Relaxed structures from a DFT study of the reaction Pb (adatom) + Ge (top layer) → Pb (top layer) + Ge (adatom) (incorporation of an adatom) on clean Ge(001)-2×1

They can include metastable forms and reference structures, such as a clean host or a free molecule. Learned potentials proposed many of the starting structures, and made any amorphous part.

A slab (Ge112H32Pb), relaxed in r2SCAN+rVV10 with the first 64 atoms held:
145
Lattice="16.001 0 0 0 16.001 0 0 0 25" pbc="T T F"
H 2 0.829 6
H 6 0.829 6
H 10.001 0.829 6
H 14.001 0.829 6
H 2 3.171 6
H 6 3.171 6
H 10.001 3.171 6
H 14.001 3.171 6
H 2 4.829 6
H 6 4.829 6
H 10.001 4.829 6
H 14.001 4.829 6
H 2 7.171 6
H 6 7.171 6
H 10.001 7.171 6
H 14.001 7.171 6
H 2 8.83 6
H 6 8.83 6
H 10.001 8.83 6
H 14.001 8.83 6
H 2 11.172 6
H 6 11.172 6
H 10.001 11.172 6
H 14.001 11.172 6
H 2 12.83 6
H 6 12.83 6
H 10.001 12.83 6
H 14.001 12.83 6
H 2 15.172 6
H 6 15.172 6
H 10.001 15.172 6
H 14.001 15.172 6
Ge 2 2 7
Ge 6 2 7
Ge 10.001 2 7
Ge 14.001 2 7
Ge 2 6 7
Ge 6 6 7
Ge 10.001 6 7
Ge 14.001 6 7
Ge 2 10.001 7
Ge 6 10.001 7
Ge 10.001 10.001 7
Ge 14.001 10.001 7
Ge 2 14.001 7
Ge 6 14.001 7
Ge 10.001 14.001 7
Ge 14.001 14.001 7
Ge 0 2 8.414
Ge 4 2 8.414
Ge 8.001 2 8.414
Ge 12.001 2 8.414
Ge 0 6 8.414
Ge 4 6 8.414
Ge 8.001 6 8.414
Ge 12.001 6 8.414
Ge 0 10.001 8.414
Ge 4 10.001 8.414
Ge 8.001 10.001 8.414
Ge 12.001 10.001 8.414
Ge 0 14.001 8.414
Ge 4 14.001 8.414
Ge 8.001 14.001 8.414
Ge 12.001 14.001 8.414
Ge 4.066 0.001 9.826
Ge 7.997 0.001 9.836
Ge 12.054 0.001 9.833
Ge 15.98 0.004 9.833
Ge 4.015 3.998 9.821
Ge 7.932 3.997 9.821
Ge 12.011 3.998 9.822
Ge 15.945 3.994 9.812
Ge 4.062 8.002 9.823
Ge 7.973 8.006 9.818
Ge 12.054 8.001 9.817
Ge 15.998 8.007 9.812
Ge 4.019 12 9.826
Ge 7.945 11.996 9.831
Ge 12.014 11.998 9.826
Ge 15.94 12.001 9.824
Ge 2.033 0.002 11.144
Ge 1.969 3.996 11.136
Ge 9.964 3.955 11.14
Ge 2.032 8.003 11.145
Ge 10.015 8.001 11.133
Ge 1.971 12.003 11.143
Ge 10.035 0.012 11.181
Ge 9.978 11.986 11.162
Ge 6.034 0.003 11.336
Ge 14.018 0.019 11.343
Ge 5.967 3.991 11.328
Ge 13.983 3.975 11.304
Ge 6.024 7.999 11.333
Ge 14.037 8.022 11.292
Ge 5.976 12.003 11.336
Ge 13.972 12.014 11.329
Ge 1.999 2.004 12.535
Ge 1.988 5.996 12.523
Ge 9.906 5.984 12.468
Ge 2.01 10.003 12.534
Ge 2.005 14.002 12.534
Ge 10.003 13.986 12.543
Ge 10.038 2.004 12.593
Ge 10.023 9.971 12.56
Ge 14.019 6.007 12.693
Ge 6.021 2.001 12.805
Ge 13.967 2.013 12.826
Ge 5.985 5.993 12.783
Ge 6.005 10 12.797
Ge 14.026 10.005 12.777
Ge 6.013 14.003 12.799
Ge 14.003 14.013 12.793
Ge 11.878 6.008 13.89
Ge 3.915 1.876 14.128
Ge 0.077 2.133 14.119
Ge 8.069 5.808 14.129
Ge 0.057 5.881 14.104
Ge 3.894 6.126 14.12
Ge 3.916 9.874 14.136
Ge 11.96 9.926 14.144
Ge 0.095 10.14 14.125
Ge 8.098 10.139 14.145
Ge 0.091 13.882 14.126
Ge 8.102 13.882 14.142
Ge 3.92 14.134 14.129
Ge 11.923 14.167 14.135
Ge 11.891 1.995 14.205
Ge 8.103 2.157 14.161
Ge 0.989 0.011 14.916
Ge 9.008 0.022 14.909
Ge 2.997 4 14.926
Ge 0.967 8.001 14.908
Ge 8.909 7.963 14.891
Ge 3.017 12.008 14.918
Ge 11.024 12.048 14.947
Ge 11.187 4.073 15.404
Ge 11.331 7.918 15.493
Ge 3.377 0.005 15.739
Ge 11.38 0.04 15.734
Ge 0.584 4.012 15.726
Ge 3.358 7.994 15.736
Ge 0.625 12.01 15.74
Ge 8.633 4.017 15.803
Ge 8.632 12.011 15.758
Pb 12.963 5.81 16.608

A slab (Ge112H32Pb), relaxed in r2SCAN+rVV10 with the first 64 atoms held:
145
Lattice="16.001 0 0 0 16.001 0 0 0 25" pbc="T T F"
H 2 0.829 6
H 6 0.829 6
H 10.001 0.829 6
H 14.001 0.829 6
H 2 3.171 6
H 6 3.171 6
H 10.001 3.171 6
H 14.001 3.171 6
H 2 4.829 6
H 6 4.829 6
H 10.001 4.829 6
H 14.001 4.829 6
H 2 7.171 6
H 6 7.171 6
H 10.001 7.171 6
H 14.001 7.171 6
H 2 8.83 6
H 6 8.83 6
H 10.001 8.83 6
H 14.001 8.83 6
H 2 11.172 6
H 6 11.172 6
H 10.001 11.172 6
H 14.001 11.172 6
H 2 12.83 6
H 6 12.83 6
H 10.001 12.83 6
H 14.001 12.83 6
H 2 15.172 6
H 6 15.172 6
H 10.001 15.172 6
H 14.001 15.172 6
Ge 2 2 7
Ge 6 2 7
Ge 10.001 2 7
Ge 14.001 2 7
Ge 2 6 7
Ge 6 6 7
Ge 10.001 6 7
Ge 14.001 6 7
Ge 2 10.001 7
Ge 6 10.001 7
Ge 10.001 10.001 7
Ge 14.001 10.001 7
Ge 2 14.001 7
Ge 6 14.001 7
Ge 10.001 14.001 7
Ge 14.001 14.001 7
Ge 0 2 8.414
Ge 4 2 8.414
Ge 8.001 2 8.414
Ge 12.001 2 8.414
Ge 0 6 8.414
Ge 4 6 8.414
Ge 8.001 6 8.414
Ge 12.001 6 8.414
Ge 0 10.001 8.414
Ge 4 10.001 8.414
Ge 8.001 10.001 8.414
Ge 12.001 10.001 8.414
Ge 0 14.001 8.414
Ge 4 14.001 8.414
Ge 8.001 14.001 8.414
Ge 12.001 14.001 8.414
Ge 4.062 0 9.824
Ge 7.987 0.004 9.827
Ge 12.056 0.004 9.831
Ge 15.982 0.001 9.826
Ge 4.002 3.993 9.812
Ge 7.946 3.999 9.817
Ge 12.027 3.994 9.818
Ge 15.938 3.999 9.822
Ge 4.057 8.007 9.813
Ge 7.989 8.002 9.822
Ge 12.068 8.004 9.821
Ge 15.985 8.003 9.822
Ge 4.022 11.997 9.833
Ge 7.947 12 9.833
Ge 12.004 12 9.835
Ge 15.934 12 9.826
Ge 2.029 -0.001 11.144
Ge 1.967 3.999 11.144
Ge 9.985 4.001 11.134
Ge 2.031 8.006 11.137
Ge 10.036 8.047 11.14
Ge 1.967 11.999 11.144
Ge 10.024 0.011 11.163
Ge 9.967 11.986 11.18
Ge 5.963 3.979 11.292
Ge 13.976 4.002 11.332
Ge 6.018 8.025 11.306
Ge 14.034 8.01 11.329
Ge 5.983 11.981 11.344
Ge 13.967 11.997 11.335
Ge 6.03 15.988 11.33
Ge 14.025 15.999 11.337
Ge 1.991 1.999 12.535
Ge 2.01 6.006 12.522
Ge 10.091 6.019 12.469
Ge 2 9.998 12.538
Ge 1.995 14 12.532
Ge 9.999 14.011 12.545
Ge 9.975 2.027 12.556
Ge 9.962 9.997 12.593
Ge 5.982 5.992 12.696
Ge 5.974 1.996 12.778
Ge 13.996 2.002 12.796
Ge 14.013 6.007 12.785
Ge 6.034 9.987 12.827
Ge 13.978 10.001 12.805
Ge 5.999 13.989 12.794
Ge 13.989 13.998 12.799
Ge 8.122 5.988 13.895
Ge 3.905 1.86 14.128
Ge 11.901 1.864 14.141
Ge 0.084 2.129 14.136
Ge 8.042 2.075 14.144
Ge 0.105 5.875 14.12
Ge 3.941 6.12 14.104
Ge 11.929 6.195 14.128
Ge 3.924 9.864 14.121
Ge 0.083 10.126 14.129
Ge 8.08 13.832 14.138
Ge 0.081 13.867 14.128
Ge 3.908 14.118 14.125
Ge 11.901 14.119 14.144
Ge 11.896 9.846 14.161
Ge 8.11 10.005 14.206
Ge 3.032 3.999 14.909
Ge 11.09 4.039 14.893
Ge 1.001 8.001 14.926
Ge 3.013 11.987 14.916
Ge 10.994 11.982 14.912
Ge 0.982 15.995 14.915
Ge 8.979 15.954 14.947
Ge 8.814 7.929 15.409
Ge 8.666 4.08 15.501
Ge 0.639 4.008 15.738
Ge 3.415 7.986 15.727
Ge 0.623 11.996 15.74
Ge 8.62 11.959 15.736
Ge 3.375 15.99 15.74
Ge 11.367 7.986 15.803
Ge 11.375 15.994 15.756
Pb 7.033 6.199 16.611

A slab (Ge112H32Pb), relaxed in r2SCAN+rVV10 with the first 64 atoms held:
145
Lattice="16.001 0 0 0 16.001 0 0 0 25" pbc="T T F"
H 2 0.829 6
H 6 0.829 6
H 10.001 0.829 6
H 14.001 0.829 6
H 2 3.171 6
H 6 3.171 6
H 10.001 3.171 6
H 14.001 3.171 6
H 2 4.829 6
H 6 4.829 6
H 10.001 4.829 6
H 14.001 4.829 6
H 2 7.171 6
H 6 7.171 6
H 10.001 7.171 6
H 14.001 7.171 6
H 2 8.83 6
H 6 8.83 6
H 10.001 8.83 6
H 14.001 8.83 6
H 2 11.172 6
H 6 11.172 6
H 10.001 11.172 6
H 14.001 11.172 6
H 2 12.83 6
H 6 12.83 6
H 10.001 12.83 6
H 14.001 12.83 6
H 2 15.172 6
H 6 15.172 6
H 10.001 15.172 6
H 14.001 15.172 6
Ge 2 2 7
Ge 6 2 7
Ge 10.001 2 7
Ge 14.001 2 7
Ge 2 6 7
Ge 6 6 7
Ge 10.001 6 7
Ge 14.001 6 7
Ge 2 10.001 7
Ge 6 10.001 7
Ge 10.001 10.001 7
Ge 14.001 10.001 7
Ge 2 14.001 7
Ge 6 14.001 7
Ge 10.001 14.001 7
Ge 14.001 14.001 7
Ge 0 2 8.414
Ge 4 2 8.414
Ge 8.001 2 8.414
Ge 12.001 2 8.414
Ge 0 6 8.414
Ge 4 6 8.414
Ge 8.001 6 8.414
Ge 12.001 6 8.414
Ge 0 10.001 8.414
Ge 4 10.001 8.414
Ge 8.001 10.001 8.414
Ge 12.001 10.001 8.414
Ge 0 14.001 8.414
Ge 4 14.001 8.414
Ge 8.001 14.001 8.414
Ge 12.001 14.001 8.414
Ge 4.052 0.005 9.813
Ge 7.977 0.006 9.815
Ge 15.989 0.003 9.816
Ge 4.027 3.997 9.831
Ge 7.949 3.998 9.833
Ge 12.014 3.999 9.831
Ge 15.946 4.003 9.819
Ge 4.062 7.999 9.823
Ge 7.99 8.001 9.825
Ge 12.064 8.001 9.827
Ge 15.978 8.005 9.833
Ge 4.006 11.996 9.819
Ge 7.947 12 9.826
Ge 12.017 12 9.826
Ge 15.936 11.996 9.819
Ge 12.054 15.999 9.824
Ge 2.029 0.001 11.141
Ge 10.011 0.005 11.136
Ge 1.975 4 11.143
Ge 2.03 8.002 11.144
Ge 10.032 8.013 11.149
Ge 1.963 11.998 11.144
Ge 9.976 3.998 11.173
Ge 9.976 11.997 11.156
Ge 6.015 0.018 11.303
Ge 14.035 0.006 11.311
Ge 5.988 3.987 11.347
Ge 13.98 4.013 11.321
Ge 6.033 7.99 11.326
Ge 5.966 11.99 11.309
Ge 13.976 11.993 11.326
Ge 14.019 8.02 11.352
Ge 2.011 2 12.533
Ge 2.005 6 12.531
Ge 10.014 6.013 12.548
Ge 1.995 9.999 12.539
Ge 10.039 10.013 12.548
Ge 1.992 14.001 12.529
Ge 10.021 14.015 12.514
Ge 10.01 1.977 12.556
Ge 5.957 14.012 12.723
Ge 6.027 1.981 12.815
Ge 14.027 2.01 12.765
Ge 6.01 5.993 12.8
Ge 14.006 6.007 12.794
Ge 5.99 9.994 12.779
Ge 13.967 10.02 12.837
Ge 14.011 14.006 12.751
Ge 8.028 13.84 14.018
Ge 11.927 14.076 14.048
Ge 3.924 1.861 14.13
Ge 11.957 1.905 14.112
Ge 0.096 2.132 14.123
Ge 8.097 5.828 14.142
Ge 0.094 5.875 14.126
Ge 3.917 6.125 14.127
Ge 11.928 6.155 14.146
Ge 3.913 9.866 14.132
Ge 8.101 10.019 14.088
Ge 0.079 10.138 14.137
Ge 0.076 13.873 14.117
Ge 3.909 14.129 14.112
Ge 8.131 2.019 14.166
Ge 11.856 9.944 14.193
Ge 3.021 3.992 14.912
Ge 11.029 4.016 14.915
Ge 0.986 8.008 14.916
Ge 3.018 12 14.908
Ge 0.981 15.998 14.907
Ge 9.031 7.935 14.957
Ge 8.988 15.858 15.017
Ge 11.323 12.076 15.371
Ge 8.519 11.981 15.531
Ge 11.487 15.958 15.642
Ge 8.65 3.944 15.735
Ge 0.63 4.002 15.738
Ge 3.378 7.994 15.743
Ge 0.627 12.012 15.74
Ge 3.374 15.991 15.736
Ge 11.411 8.019 15.775
Pb 10.056 13.676 17.203

A slab (Ge112H32Pb), relaxed in r2SCAN+rVV10 with the first 64 atoms held:
145
Lattice="16.001 0 0 0 16.001 0 0 0 25" pbc="T T F"
H 2 0.829 6
H 6 0.829 6
H 10.001 0.829 6
H 14.001 0.829 6
H 2 3.171 6
H 6 3.171 6
H 10.001 3.171 6
H 14.001 3.171 6
H 2 4.829 6
H 6 4.829 6
H 10.001 4.829 6
H 14.001 4.829 6
H 2 7.171 6
H 6 7.171 6
H 10.001 7.171 6
H 14.001 7.171 6
H 2 8.83 6
H 6 8.83 6
H 10.001 8.83 6
H 14.001 8.83 6
H 2 11.172 6
H 6 11.172 6
H 10.001 11.172 6
H 14.001 11.172 6
H 2 12.83 6
H 6 12.83 6
H 10.001 12.83 6
H 14.001 12.83 6
H 2 15.172 6
H 6 15.172 6
H 10.001 15.172 6
H 14.001 15.172 6
Ge 2 2 7
Ge 6 2 7
Ge 10.001 2 7
Ge 14.001 2 7
Ge 2 6 7
Ge 6 6 7
Ge 10.001 6 7
Ge 14.001 6 7
Ge 2 10.001 7
Ge 6 10.001 7
Ge 10.001 10.001 7
Ge 14.001 10.001 7
Ge 2 14.001 7
Ge 6 14.001 7
Ge 10.001 14.001 7
Ge 14.001 14.001 7
Ge 0 2 8.414
Ge 4 2 8.414
Ge 8.001 2 8.414
Ge 12.001 2 8.414
Ge 0 6 8.414
Ge 4 6 8.414
Ge 8.001 6 8.414
Ge 12.001 6 8.414
Ge 0 10.001 8.414
Ge 4 10.001 8.414
Ge 8.001 10.001 8.414
Ge 12.001 10.001 8.414
Ge 0 14.001 8.414
Ge 4 14.001 8.414
Ge 8.001 14.001 8.414
Ge 12.001 14.001 8.414
Ge 4.02 0.003 9.832
Ge 7.936 0.001 9.827
Ge 12.01 -0.001 9.823
Ge 15.936 0.001 9.825
Ge 4.066 3.996 9.821
Ge 7.986 4 9.827
Ge 12.058 3.998 9.824
Ge 15.996 3.997 9.82
Ge 4.014 8.003 9.818
Ge 7.945 7.999 9.823
Ge 12.023 8.006 9.815
Ge 15.949 8.005 9.814
Ge 4.059 12.002 9.821
Ge 7.986 11.999 9.83
Ge 12.052 11.998 9.832
Ge 15.979 12 9.828
Ge 1.967 0.002 11.144
Ge 9.969 0.009 11.146
Ge 2.038 4 11.144
Ge 1.972 8.001 11.141
Ge 9.987 7.996 11.134
Ge 2.027 12.003 11.143
Ge 10.031 3.991 11.152
Ge 10.023 11.997 11.17
Ge 5.979 0.016 11.349
Ge 13.963 -0.001 11.33
Ge 6.027 3.993 11.329
Ge 14.035 3.994 11.312
Ge 5.969 8.003 11.314
Ge 13.984 8.018 11.305
Ge 6.024 12.009 11.327
Ge 14.018 11.998 11.339
Ge 1.998 2.001 12.537
Ge 9.962 2.004 12.546
Ge 2.008 6.002 12.533
Ge 9.99 6.005 12.511
Ge 1.991 10.001 12.529
Ge 9.984 9.975 12.55
Ge 1.993 14.002 12.534
Ge 9.986 14.01 12.543
Ge 14.039 6.012 12.731
Ge 6.027 2.013 12.832
Ge 13.998 2.004 12.791
Ge 5.996 6.006 12.759
Ge 5.976 10.004 12.776
Ge 13.987 9.993 12.801
Ge 5.994 14.006 12.793
Ge 13.989 14.002 12.795
Ge 11.97 5.857 14.04
Ge 8.091 6.047 14.048
Ge 0.082 1.869 14.133
Ge 3.915 2.136 14.133
Ge 11.884 2.066 14.11
Ge 3.926 5.873 14.121
Ge 0.09 6.128 14.116
Ge 0.08 9.865 14.126
Ge 8.051 9.898 14.13
Ge 3.9 10.133 14.124
Ge 11.888 10.072 14.142
Ge 3.905 13.877 14.127
Ge 11.9 13.861 14.135
Ge 0.078 14.129 14.128
Ge 8.073 14.15 14.142
Ge 8.137 1.919 14.18
Ge 3.009 0.007 14.916
Ge 0.982 4 14.913
Ge 11.029 7.914 14.944
Ge 3.015 7.997 14.908
Ge 0.977 11.998 14.911
Ge 8.977 12.016 14.917
Ge 10.97 15.969 14.955
Ge 8.635 4.036 15.379
Ge 11.493 4.017 15.595
Ge 8.57 7.933 15.636
Ge 3.374 4.009 15.74
Ge 0.622 7.994 15.736
Ge 3.368 12.004 15.738
Ge 11.36 11.974 15.73
Ge 0.617 15.998 15.743
Ge 8.59 0.011 15.774
Pb 9.787 5.611 17.254

A slab (Ge112H32Pb), relaxed in r2SCAN+rVV10 with the first 64 atoms held:
145
Lattice="16.001 0 0 0 16.001 0 0 0 25" pbc="T T F"
H 2 0.829 6
H 6 0.829 6
H 10.001 0.829 6
H 14.001 0.829 6
H 2 3.171 6
H 6 3.171 6
H 10.001 3.171 6
H 14.001 3.171 6
H 2 4.829 6
H 6 4.829 6
H 10.001 4.829 6
H 14.001 4.829 6
H 2 7.171 6
H 6 7.171 6
H 10.001 7.171 6
H 14.001 7.171 6
H 2 8.83 6
H 6 8.83 6
H 10.001 8.83 6
H 14.001 8.83 6
H 2 11.172 6
H 6 11.172 6
H 10.001 11.172 6
H 14.001 11.172 6
H 2 12.83 6
H 6 12.83 6
H 10.001 12.83 6
H 14.001 12.83 6
H 2 15.172 6
H 6 15.172 6
H 10.001 15.172 6
H 14.001 15.172 6
Ge 2 2 7
Ge 6 2 7
Ge 10.001 2 7
Ge 14.001 2 7
Ge 2 6 7
Ge 6 6 7
Ge 10.001 6 7
Ge 14.001 6 7
Ge 2 10.001 7
Ge 6 10.001 7
Ge 10.001 10.001 7
Ge 14.001 10.001 7
Ge 2 14.001 7
Ge 6 14.001 7
Ge 10.001 14.001 7
Ge 14.001 14.001 7
Ge 0 2 8.414
Ge 4 2 8.414
Ge 8.001 2 8.414
Ge 12.001 2 8.414
Ge 0 6 8.414
Ge 4 6 8.414
Ge 8.001 6 8.414
Ge 12.001 6 8.414
Ge 0 10.001 8.414
Ge 4 10.001 8.414
Ge 8.001 10.001 8.414
Ge 12.001 10.001 8.414
Ge 0 14.001 8.414
Ge 4 14.001 8.414
Ge 8.001 14.001 8.414
Ge 12.001 14.001 8.414
Ge 7.985 0.002 9.83
Ge 12.05 0.002 9.833
Ge 15.976 0.003 9.83
Ge 4.014 3.997 9.818
Ge 7.945 4.002 9.825
Ge 12.022 3.995 9.815
Ge 15.95 3.996 9.812
Ge 4.067 8.005 9.82
Ge 7.984 8.001 9.827
Ge 12.054 8.001 9.825
Ge 15.997 8.005 9.819
Ge 4.023 11.997 9.833
Ge 7.936 12 9.827
Ge 12.009 12.001 9.823
Ge 15.939 12.001 9.823
Ge 4.057 15.999 9.82
Ge 2.026 -0.001 11.142
Ge 1.972 3.999 11.141
Ge 9.988 3.999 11.136
Ge 2.039 8.002 11.144
Ge 1.97 11.998 11.144
Ge 9.968 11.99 11.148
Ge 10.023 0.003 11.172
Ge 10.027 8.007 11.156
Ge 14.014 0.009 11.342
Ge 5.967 3.996 11.314
Ge 13.985 3.982 11.301
Ge 6.026 8.007 11.33
Ge 14.035 8.011 11.307
Ge 13.966 12.01 11.326
Ge 6.021 15.99 11.325
Ge 5.981 11.982 11.353
Ge 1.986 1.999 12.532
Ge 2.006 5.998 12.529
Ge 9.985 5.989 12.515
Ge 2.001 10.001 12.539
Ge 9.964 9.993 12.548
Ge 1.993 14 12.53
Ge 9.986 13.99 12.546
Ge 9.988 2.023 12.553
Ge 14.045 5.99 12.72
Ge 5.974 1.993 12.771
Ge 13.978 2.015 12.807
Ge 5.993 5.994 12.759
Ge 6.033 9.983 12.838
Ge 14.008 10.006 12.779
Ge 5.995 13.994 12.796
Ge 13.99 14.006 12.798
Ge 11.978 6.164 14.025
Ge 3.9 1.868 14.123
Ge 0.073 2.136 14.129
Ge 8.047 2.099 14.118
Ge 0.09 5.871 14.113
Ge 8.081 5.934 14.051
Ge 3.922 6.125 14.118
Ge 3.918 9.864 14.135
Ge 11.898 9.976 14.093
Ge 0.083 10.133 14.133
Ge 8.074 13.848 14.145
Ge 0.081 13.874 14.127
Ge 3.904 14.125 14.126
Ge 11.902 14.17 14.14
Ge 11.877 1.966 14.156
Ge 8.144 10.067 14.189
Ge 0.976 0.005 14.912
Ge 3.007 4.001 14.903
Ge 0.977 8 14.911
Ge 3.007 11.993 14.914
Ge 8.974 15.986 14.915
Ge 11.023 4.13 14.985
Ge 10.972 12.063 14.958
Ge 8.674 7.94 15.37
Ge 11.493 8.018 15.548
Ge 8.542 4.05 15.643
Ge 11.353 0.052 15.735
Ge 0.615 4.007 15.737
Ge 3.37 7.989 15.737
Ge 0.616 12.005 15.744
Ge 3.367 15.998 15.737
Ge 8.594 11.985 15.775
Pb 9.912 6.351 17.213

A slab (Ge112H32Pb), relaxed in r2SCAN+rVV10 with the first 64 atoms held:
145
Lattice="16.001 0 0 0 16.001 0 0 0 25" pbc="T T F"
H 2 0.829 6
H 6 0.829 6
H 10.001 0.829 6
H 14.001 0.829 6
H 2 3.171 6
H 6 3.171 6
H 10.001 3.171 6
H 14.001 3.171 6
H 2 4.829 6
H 6 4.829 6
H 10.001 4.829 6
H 14.001 4.829 6
H 2 7.171 6
H 6 7.171 6
H 10.001 7.171 6
H 14.001 7.171 6
H 2 8.83 6
H 6 8.83 6
H 10.001 8.83 6
H 14.001 8.83 6
H 2 11.172 6
H 6 11.172 6
H 10.001 11.172 6
H 14.001 11.172 6
H 2 12.83 6
H 6 12.83 6
H 10.001 12.83 6
H 14.001 12.83 6
H 2 15.172 6
H 6 15.172 6
H 10.001 15.172 6
H 14.001 15.172 6
Ge 2 2 7
Ge 6 2 7
Ge 10.001 2 7
Ge 14.001 2 7
Ge 2 6 7
Ge 6 6 7
Ge 10.001 6 7
Ge 14.001 6 7
Ge 2 10.001 7
Ge 6 10.001 7
Ge 10.001 10.001 7
Ge 14.001 10.001 7
Ge 2 14.001 7
Ge 6 14.001 7
Ge 10.001 14.001 7
Ge 14.001 14.001 7
Ge 0 2 8.414
Ge 4 2 8.414
Ge 8.001 2 8.414
Ge 12.001 2 8.414
Ge 0 6 8.414
Ge 4 6 8.414
Ge 8.001 6 8.414
Ge 12.001 6 8.414
Ge 0 10.001 8.414
Ge 4 10.001 8.414
Ge 8.001 10.001 8.414
Ge 12.001 10.001 8.414
Ge 0 14.001 8.414
Ge 4 14.001 8.414
Ge 8.001 14.001 8.414
Ge 12.001 14.001 8.414
Ge 4.054 -0.001 9.834
Ge 12.068 -0.001 9.826
Ge 15.999 -0.001 9.837
Ge 4.013 4.003 9.827
Ge 7.939 4 9.824
Ge 12.019 4 9.826
Ge 15.945 4.005 9.832
Ge 4.055 7.999 9.817
Ge 7.998 7.994 9.811
Ge 12.063 7.999 9.822
Ge 15.974 7.995 9.817
Ge 4.011 12.002 9.822
Ge 7.945 12.008 9.813
Ge 12.017 12.003 9.822
Ge 15.934 12.004 9.822
Ge 7.979 15.998 9.834
Ge 9.972 3.999 11.143
Ge 2.015 8.006 11.131
Ge 10.033 8.003 11.144
Ge 9.97 12.006 11.138
Ge 1.964 12.05 11.141
Ge 10.034 15.999 11.144
Ge 1.976 4.012 11.164
Ge 2.036 15.988 11.183
Ge 5.971 3.987 11.331
Ge 13.975 3.997 11.336
Ge 6.038 7.979 11.292
Ge 14.025 8.001 11.33
Ge 5.984 12.025 11.305
Ge 13.967 12.009 11.328
Ge 6.017 15.979 11.346
Ge 14.035 15.995 11.334
Ge 10.004 1.999 12.533
Ge 10.009 6.001 12.53
Ge 1.912 10.021 12.469
Ge 9.991 10.007 12.526
Ge 10.004 13.999 12.537
Ge 2.002 2.013 12.551
Ge 2.025 6.033 12.553
Ge 2.04 13.998 12.597
Ge 6.023 9.992 12.692
Ge 6.002 1.987 12.794
Ge 14.012 1.995 12.796
Ge 6.026 5.996 12.78
Ge 14.004 6 12.795
Ge 13.989 10.006 12.781
Ge 5.965 13.984 12.832
Ge 14.024 14 12.804
Ge 3.883 9.997 13.891
Ge 3.924 1.829 14.143
Ge 11.921 1.867 14.127
Ge 0.096 2.115 14.145
Ge 8.092 2.112 14.125
Ge 0.098 5.861 14.138
Ge 8.098 5.857 14.127
Ge 3.955 6.074 14.142
Ge 11.915 6.132 14.133
Ge 11.899 9.879 14.119
Ge 8.061 10.117 14.106
Ge 0.07 10.195 14.126
Ge 8.079 13.858 14.123
Ge 11.92 14.125 14.129
Ge 0.102 13.844 14.159
Ge 3.89 14 14.214
Ge 3.02 3.949 14.948
Ge 11.02 3.995 14.911
Ge 0.905 8.036 14.886
Ge 8.971 7.995 14.908
Ge 11.003 12.002 14.927
Ge 1.003 15.978 14.913
Ge 8.989 15.981 14.913
Ge 3.179 11.924 15.416
Ge 3.329 8.085 15.489
Ge 8.628 3.984 15.74
Ge 11.364 8.011 15.736
Ge 8.591 11.983 15.73
Ge 3.376 15.957 15.739
Ge 11.379 15.997 15.738
Ge 0.624 3.991 15.754
Ge 0.626 11.983 15.801
Pb 4.96 10.182 16.61
